Relaxed structures: R-3m CsICl2(01-12) on Pca21 Bi2MoO6(120)

3 cells of CsICl2(01-12) on 1 of Bi2MoO6(120), with [01-1-1] along [001]; the film is strained by +4.4% and +0.5% in the plane and −2.0% along its normal. The learned potential PET-MAD placed the film on the substrate, for up to three pairs of terminations. DFT then relaxed up to 6 Å on each side of the interface, with the rest of the substrate held and the rest of the film rigid, and the same atoms of each slab alone.

The interface (32 Bi, 30 Cl, 15 Cs, 15 I, 16 Mo and 96 O atoms), relaxed in r2SCAN+rVV10:
204
Lattice="5.4732 0 0 0 19.5393 0 0 0 53.76" pbc="T T F"
O 0.156 5.179 6.878
O 3.651 7.038 7.422
Mo 5.077 6.279 8.061
O 0.628 7.691 8.575
O 0.793 13.963 8.736
Bi 0.195 2.268 8.87
O 1.781 5.245 9.05
Bi 2.814 11.96 9.047
O 3.595 3.028 9.139
O 1.574 0.433 9.236
O 1.47 10.358 9.218
Bi 2.615 8.443 9.337
O 4.085 10.295 9.304
O 4.472 0.548 9.356
O 4.462 5.443 9.613
Bi 0.206 18.336 9.596
O 4.035 15.301 9.651
Mo 2.772 4.371 10.127
Mo 5.345 14.275 10.172
O 1.313 3.134 10.667
O 4.475 12.756 10.751
O 1.829 12.81 10.925
Bi 2.801 0.66 10.984
Bi 5.443 10.233 10.999
O 1.533 8.384 11.323
O 1.622 18.218 11.305
O 4.364 18.231 11.346
O 4.279 8.361 11.387
O 0.659 15.278 11.464
O 4.126 3.127 11.623
O 2.785 5.421 11.607
O 0.519 1.037 11.921
Bi 0.1 6.636 11.883
Bi 2.857 16.432 11.915
O 3.263 10.809 11.98
Mo 2.788 12.482 12.44
Mo 0.075 2.747 12.569
O 3.452 14.115 12.948
O 0.578 4.409 13.122
Bi 2.802 8.713 13.125
Bi 0.033 18.65 13.183
O 0.512 9.777 13.523
O 2.032 2.37 13.63
O 1.545 6.947 13.649
O 1.467 12.21 13.56
O 3.339 19.484 13.565
O 4.282 6.89 13.733
O 1.613 16.672 13.728
O 4.35 16.717 13.662
O 4.769 2.103 14.026
Bi 2.755 5.149 14.008
Bi 0.076 14.911 14.026
O 4.203 11.834 14.116
Mo 2.839 1.269 14.768
Mo 0.102 11.001 14.858
O 1.467 0.436 15.51
Bi 0.018 7.121 15.618
O 2.032 10.167 15.6
Bi 2.813 16.898 15.6
O 1.545 5.38 15.893
O 4.35 15.137 15.898
O 4.282 5.323 15.977
O 4.769 9.899 15.996
O 1.613 15.092 15.963
O 4.203 0.06 16.065
O 3.249 2.493 16.103
O 0.602 12.325 16.061
O 0.602 17.612 16.333
O 3.249 7.827 16.407
Bi 0.018 3.487 16.464
Bi 2.813 13.271 16.451
Mo 2.839 9.52 17.046
Mo 0.102 19.221 17.114
Bi 2.755 5.715 17.696
Bi 0.076 15.471 17.709
O 0.512 1.376 17.753
O 3.339 11.13 17.827
O 0.512 6.71 18.058
O 1.467 9.142 18.095
O 3.339 16.417 18.099
O 1.545 3.879 18.183
O 4.35 13.649 18.197
O 2.032 18.842 18.165
O 4.282 3.823 18.267
O 1.613 13.605 18.262
Bi 2.755 2.081 18.543
Bi 0.076 11.844 18.56
O 4.769 18.575 18.56
O 4.203 8.766 18.651
Mo 2.839 17.741 19.302
Mo 0.102 7.933 19.392
O 1.467 16.908 20.044
O 2.032 7.099 20.134
Bi 2.813 13.831 20.134
Bi 0.018 4.054 20.152
O 1.545 2.312 20.427
O 4.35 12.069 20.432
O 4.303 2.257 20.502
O 0.646 9.311 20.519
O 1.633 12.024 20.514
O 3.303 4.731 20.587
O 4.734 6.951 20.608
O 4.169 16.385 20.584
O 3.31 18.945 20.578
Bi 0.061 0.458 20.894
Bi 2.713 10.202 21.008
O 0.74 14.605 21.208
Mo 2.78 6.211 21.491
Mo 0.025 16.221 21.726
O 0.441 17.917 22.118
O 1.386 5.489 22.243
Bi 2.814 2.492 22.31
Bi 0.051 12.358 22.287
O 4.29 0.742 22.674
O 1.56 0.755 22.709
O 2.979 7.624 22.803
O 1.578 10.562 22.837
O 3.41 13.48 22.763
O 4.155 5.34 22.936
O 4.242 10.635 22.872
Bi 2.742 18.411 23.066
O 0.449 3.217 23.237
O 4.582 15.896 23.248
Bi 0.062 8.669 23.346
O 1.77 16.017 23.339
Mo 0.03 4.813 24.016
Mo 2.611 14.544 24.013
O 0.56 6.631 24.414
Bi 0.006 0.852 24.541
O 1.281 13.537 24.51
Bi 2.882 10.667 24.631
O 1.365 18.476 24.742
O 4.181 18.471 24.764
O 3.317 1.919 24.909
Bi 2.684 7.163 24.963
O 1.522 9.002 24.997
O 4.151 8.974 24.963
O 1.916 4.59 25.06
Bi 0.017 16.934 25.174
O 4.582 4.34 25.381
O 3.453 14.955 25.477
Mo 2.536 3.13 26.002
O 1.029 2.347 26.411
Cl 5.061 12.171 26.98
Cl 5.104 6.643 27.436
O 3.254 3.391 27.551
Cl 0.038 18.654 27.591
I 3.267 12.421 28.729
Cs 0.41 3.195 29.142
I 3.22 6.461 29.079
I 3.422 18.915 29.102
Cs 0.553 9.437 29.165
Cs 0.643 15.677 29.254
Cl 1.438 12.613 30.609
Cl 1.49 19.119 30.733
Cl 1.297 6.285 30.828
Cl 3.302 2.894 31.411
Cl 3.345 9.48 31.446
Cl 3.355 15.828 31.431
I 1.388 2.892 33.078
Cs 4.125 6.149 33.079
I 1.388 9.405 33.078
Cs 4.125 12.662 33.079
I 1.388 15.918 33.078
Cs 4.125 19.175 33.079
Cl 4.933 2.893 34.75
Cl 4.933 9.406 34.75
Cl 4.933 15.919 34.75
Cl 1.435 6.149 35.377
Cl 1.435 12.662 35.377
Cl 1.435 19.175 35.377
Cs 2.243 2.892 37.05
I 4.98 6.149 37.049
Cs 2.243 9.405 37.05
I 4.98 12.662 37.049
Cs 2.243 15.918 37.05
I 4.98 19.175 37.049
Cl 3.051 6.15 38.721
Cl 3.051 12.663 38.721
Cl 3.051 19.176 38.721
Cl 5.026 2.892 39.348
Cl 5.026 9.405 39.348
Cl 5.026 15.919 39.348
I 3.098 2.892 41.02
Cs 0.362 6.149 41.021
I 3.098 9.405 41.02
Cs 0.362 12.662 41.021
I 3.098 15.918 41.02
Cs 0.362 19.175 41.021
Cl 1.169 2.9 42.706
Cl 1.169 9.413 42.706
Cl 1.169 15.926 42.706
Cl 3.122 6.152 43.358
Cl 3.122 12.665 43.358
Cl 3.122 19.178 43.358
Cs 3.929 2.896 44.942
Cs 3.929 9.409 44.942
Cs 3.929 15.922 44.942
I 1.182 6.149 45.09
I 1.182 12.662 45.09
I 1.182 19.175 45.09
Cl 4.742 6.145 46.733
Cl 4.742 12.659 46.733
Cl 4.742 19.172 46.733

The strained slab of R-3m CsICl2(01-12) alone (30 Cl, 15 Cs and 15 I atoms), relaxed in r2SCAN+rVV10:
60
Lattice="5.4732 0 0 0 19.5393 0 0 0 33.6" pbc="T T F"
Cl 5.289 6.136 7.169
Cl 5.287 12.653 7.168
Cl 5.287 19.17 7.168
I 3.373 6.145 8.782
I 3.37 12.66 8.781
I 3.371 19.175 8.781
Cs 0.628 2.896 8.93
Cs 0.631 9.409 8.93
Cs 0.633 15.925 8.93
Cl 1.417 6.154 10.525
Cl 1.415 12.667 10.525
Cl 1.416 19.179 10.525
Cl 3.386 2.895 11.152
Cl 3.387 9.409 11.152
Cl 3.387 15.922 11.152
I 1.45 2.894 12.83
Cs 4.186 6.151 12.83
I 1.45 9.407 12.83
Cs 4.186 12.664 12.83
I 1.45 15.921 12.83
Cs 4.186 19.177 12.83
Cl 4.995 2.895 14.502
Cl 4.995 9.408 14.502
Cl 4.995 15.921 14.502
Cl 1.496 6.151 15.129
Cl 1.496 12.664 15.129
Cl 1.496 19.177 15.129
Cs 2.305 2.894 16.801
I 5.042 6.151 16.801
Cs 2.305 9.407 16.801
I 5.042 12.664 16.801
Cs 2.305 15.92 16.801
I 5.042 19.177 16.801
Cl 3.113 6.152 18.473
Cl 3.113 12.665 18.473
Cl 3.113 19.178 18.473
Cl 5.088 2.894 19.099
Cl 5.088 9.408 19.099
Cl 5.088 15.921 19.099
I 3.16 2.894 20.771
Cs 0.423 6.151 20.772
I 3.16 9.407 20.771
Cs 0.423 12.664 20.772
I 3.16 15.921 20.771
Cs 0.423 19.177 20.772
Cl 1.23 2.902 22.457
Cl 1.23 9.415 22.457
Cl 1.23 15.928 22.457
Cl 3.183 6.154 23.109
Cl 3.183 12.667 23.109
Cl 3.183 19.18 23.109
Cs 3.99 2.897 24.693
Cs 3.99 9.411 24.693
Cs 3.99 15.924 24.693
I 1.244 6.151 24.841
I 1.244 12.664 24.841
I 1.244 19.177 24.841
Cl 4.804 6.147 26.484
Cl 4.804 12.661 26.484
Cl 4.804 19.174 26.484

The interface (32 Bi, 30 Cl, 15 Cs, 15 I, 16 Mo and 96 O atoms), relaxed in r2SCAN+rVV10:
204
Lattice="5.4732 0 0 0 19.5393 0 0 0 53.76" pbc="T T F"
O 0.053 4.756 6.764
O 3.949 7.05 6.957
Bi 0.393 9.632 7.429
Mo 5.235 6.16 7.697
O 0.997 7.616 7.676
O 0.563 13.895 8.637
Bi 0.252 2.236 8.653
O 1.814 5.393 8.849
O 1.804 10.002 8.843
O 3.712 3.267 8.908
O 4.542 9.585 9.013
O 1.604 0.465 9.081
O 4.474 0.601 9.166
O 4.536 5.757 9.322
Bi 2.831 8.184 9.418
Bi 0.222 18.354 9.43
O 3.888 15.178 9.729
Mo 2.758 4.421 9.932
Mo 5.296 14.213 10.134
O 1.367 3.258 10.428
Bi 2.857 0.572 10.878
O 1.827 13.014 10.871
Bi 5.406 10.252 10.985
O 4.615 12.747 10.995
O 1.609 18.23 11.129
O 4.365 18.286 11.146
O 1.493 8.42 11.216
O 4.227 8.393 11.335
O 0.664 15.398 11.296
O 4.144 3.149 11.448
O 2.952 5.499 11.372
O 0.559 1.127 11.709
Bi 2.798 16.29 11.727
Bi 0.072 6.602 11.809
O 3.229 10.775 11.765
Mo 2.772 12.544 12.222
Mo 0.07 2.737 12.423
O 0.607 4.431 12.934
O 3.346 14.204 12.872
Bi 2.738 8.821 13.035
Bi 0.043 18.538 13.024
O 0.512 9.777 13.372
O 1.467 12.21 13.409
O 3.339 19.484 13.414
O 2.032 2.37 13.479
O 1.545 6.947 13.497
O 4.35 16.717 13.511
O 4.282 6.89 13.581
O 1.613 16.672 13.576
O 4.769 2.103 13.874
Bi 2.755 5.149 13.857
Bi 0.076 14.911 13.874
O 4.203 11.834 13.965
Mo 2.839 1.269 14.617
Mo 0.102 11.001 14.706
O 1.467 0.436 15.358
O 2.032 10.167 15.449
Bi 2.813 16.898 15.448
Bi 0.018 7.121 15.466
O 1.545 5.38 15.742
O 4.35 15.137 15.747
O 4.282 5.323 15.825
O 4.769 9.899 15.844
O 1.613 15.092 15.812
O 4.203 0.06 15.914
O 0.602 12.325 15.909
O 3.249 2.493 15.951
O 0.602 17.612 16.181
Bi 0.018 3.487 16.312
O 3.249 7.827 16.255
Bi 2.813 13.271 16.299
Mo 2.839 9.52 16.894
Mo 0.102 19.221 16.963
Bi 2.755 5.715 17.545
O 0.512 1.376 17.602
Bi 0.076 15.471 17.558
O 3.339 11.13 17.676
O 0.512 6.71 17.906
O 1.467 9.142 17.943
O 3.339 16.417 17.948
O 1.545 3.879 18.031
O 4.35 13.649 18.045
O 2.032 18.842 18.013
O 4.282 3.823 18.115
O 1.613 13.605 18.11
Bi 2.755 2.081 18.391
Bi 0.076 11.844 18.409
O 4.769 18.575 18.408
O 4.203 8.766 18.499
Mo 0.102 7.933 19.24
Mo 2.839 17.741 19.151
O 1.467 16.908 19.892
Bi 0.018 4.054 20
O 2.032 7.099 19.983
Bi 2.813 13.831 19.983
O 4.275 2.247 20.323
O 1.545 2.312 20.276
O 1.654 12.011 20.341
O 4.35 12.069 20.281
O 4.724 6.938 20.444
O 0.654 9.288 20.385
O 4.22 16.529 20.41
O 3.259 18.991 20.449
O 3.306 4.701 20.62
Bi 0.022 0.39 20.767
Bi 2.749 10.22 20.829
O 0.617 14.518 20.913
Mo 2.75 6.269 21.381
Mo 0.039 16.186 21.6
Bi 2.802 2.562 22.04
O 1.298 5.654 22.096
Bi 0.037 12.471 22.134
O 0.448 17.934 22.059
O 1.547 0.769 22.511
O 4.263 0.761 22.558
O 0.307 3.378 22.617
O 2.969 7.705 22.628
O 1.631 10.496 22.697
O 4.336 10.545 22.709
O 3.423 13.286 22.741
O 1.892 15.941 22.79
Bi 2.736 18.411 22.813
O 4.571 15.675 22.946
O 4.024 5.448 23.011
Bi 0.157 8.715 23.138
Mo 5.468 4.718 23.815
Mo 2.574 14.579 23.786
O 1.169 13.636 24.225
Bi 0.082 0.857 24.339
Bi 2.957 10.63 24.435
O 0.686 6.337 24.453
O 1.944 3.954 24.668
O 4.326 18.621 24.658
O 1.6 18.799 24.707
Bi 2.812 7.156 24.794
O 1.599 8.934 24.839
O 4.234 8.931 24.796
O 4.657 3.89 25.112
O 3.23 15.118 25.28
O 3.462 1.421 25.801
Mo 2.548 3.051 26.113
Bi 3.022 18.881 26.221
O 1.09 2.348 26.715
Cl 4.993 12.485 27.036
O 3.081 4.032 27.427
Cl 5.027 6.94 27.403
Cl 0.13 19.021 27.878
I 3.23 12.753 28.809
Cs 0.484 15.686 28.858
Cs 0.379 3.855 29.143
I 3.207 6.905 29.137
Cs 0.528 9.804 29.248
I 3.606 0.123 29.518
Cl 1.429 13.001 30.707
Cl 1.601 0.476 30.929
Cl 1.332 6.826 30.942
Cl 3.294 16.341 31.42
Cl 3.341 3.525 31.52
Cl 3.37 9.971 31.543
Cs 4.156 0.194 33.191
I 1.42 3.45 33.191
Cs 4.156 6.707 33.191
I 1.42 9.964 33.191
Cs 4.156 13.22 33.191
I 1.42 16.477 33.191
Cl 4.965 3.451 34.863
Cl 4.965 9.964 34.863
Cl 4.965 16.477 34.863
Cl 1.466 0.194 35.49
Cl 1.466 6.707 35.49
Cl 1.466 13.22 35.49
I 5.012 0.194 37.162
Cs 2.275 3.45 37.162
I 5.012 6.707 37.162
Cs 2.275 9.963 37.162
I 5.012 13.22 37.162
Cs 2.275 16.477 37.162
Cl 3.083 0.195 38.834
Cl 3.083 6.708 38.834
Cl 3.083 13.221 38.834
Cl 5.058 3.45 39.461
Cl 5.058 9.964 39.461
Cl 5.058 16.477 39.461
Cs 0.393 0.194 41.133
I 3.13 3.45 41.133
Cs 0.393 6.707 41.133
I 3.13 9.964 41.133
Cs 0.393 13.22 41.133
I 3.13 16.477 41.133
Cl 1.2 3.458 42.818
Cl 1.2 9.971 42.818
Cl 1.2 16.484 42.818
Cl 3.154 0.197 43.47
Cl 3.154 6.71 43.47
Cl 3.154 13.223 43.47
Cs 3.961 3.454 45.054
Cs 3.961 9.967 45.054
Cs 3.961 16.48 45.054
I 1.214 0.194 45.202
I 1.214 6.707 45.202
I 1.214 13.22 45.202
Cl 4.774 0.191 46.846
Cl 4.774 6.704 46.846
Cl 4.774 13.217 46.846
